Relaxed structures: Cmcm VB(010) on P-6m2 WC(10-10)

1 cell of VB(010) on 1 of WC(10-10), with [001] along [0001]; the film is strained by −4.1% and −4.2% in the plane and +1.3% along its normal. The learned potential PET-MAD placed the film on the substrate, for up to three pairs of terminations. DFT then relaxed up to 6 Å on each side of the interface, with the rest of the substrate held and the rest of the film rigid, and the same atoms of each slab alone.

The interface (6 B, 5 C, 6 V and 5 W atoms), relaxed in r2SCAN+rVV10:
22
Lattice="2.8329 0 0 0 2.9049 0 0 0 36" pbc="T T F"
W 2.83 2.905 6.515
C 1.413 1.452 7.241
W 2.831 1.453 8.946
C 1.411 0 9.802
W 0 0 11.476
C 1.416 1.453 12.315
W 0 1.452 13.994
C 1.417 0 14.834
W 0.001 2.905 16.517
C 1.417 1.452 17.362
V 0.001 1.452 18.943
B 1.417 2.904 19.809
B 0.001 2.904 20.717
V 1.418 1.452 21.453
V 0.001 2.904 23.115
B 1.417 1.451 23.822
B 0.001 1.451 24.818
V 1.418 2.904 25.523
V 0.002 1.452 27.15
B 1.416 2.904 27.878
B 0.001 2.902 28.862
V 1.416 1.452 29.521

The strained slab of Cmcm VB(010) alone (6 B and 6 V atoms), relaxed in r2SCAN+rVV10:
12
Lattice="2.8329 0 0 0 2.9049 0 0 0 24" pbc="T T F"
V 0.003 1.447 6.749
B 1.42 2.9 7.438
B 0.003 2.9 8.415
V 1.42 1.447 9.142
V 0.004 2.9 10.798
B 1.42 1.447 11.503
B 0.004 1.447 12.499
V 1.42 2.9 13.204
V 0.004 1.448 14.831
B 1.419 2.9 15.558
B 0.003 2.898 16.542
V 1.419 1.448 17.202

The interface (6 B, 5 C, 6 V and 5 W atoms), relaxed in r2SCAN+rVV10:
22
Lattice="2.8329 0 0 0 2.9049 0 0 0 35.84" pbc="T T F"
W 2.83 2.905 6.542
C 1.413 1.452 7.269
W 2.831 1.453 8.973
C 1.411 0 9.829
W 0 0 11.503
C 1.416 1.453 12.342
W 0.001 1.453 14.017
C 1.417 0 14.844
W 0.001 0 16.501
C 1.418 1.453 17.432
B 0.003 1.453 18.413
V 1.419 0.001 19.091
V 0.004 1.453 20.7
B 1.42 0.001 21.414
B 0.004 0.001 22.416
V 1.42 1.453 23.131
V 0.004 0.001 24.756
B 1.42 1.453 25.463
B 0.004 1.452 26.472
V 1.42 0 27.152
V 0.006 1.454 28.865
B 1.423 2.905 29.327

The strained slab of Cmcm VB(010) alone (6 B and 6 V atoms), relaxed in r2SCAN+rVV10:
12
Lattice="2.8329 0 0 0 2.9049 0 0 0 24" pbc="T T F"
B 0.011 1.455 6.553
V 1.427 0.002 7.048
V 0.011 1.455 8.779
B 1.427 0.002 9.445
B 0.011 0.002 10.467
V 1.427 1.455 11.186
V 0.011 0.002 12.813
B 1.426 1.454 13.521
B 0.01 1.453 14.529
V 1.427 0.001 15.209
V 0.012 1.455 16.923
B 1.43 0.001 17.384
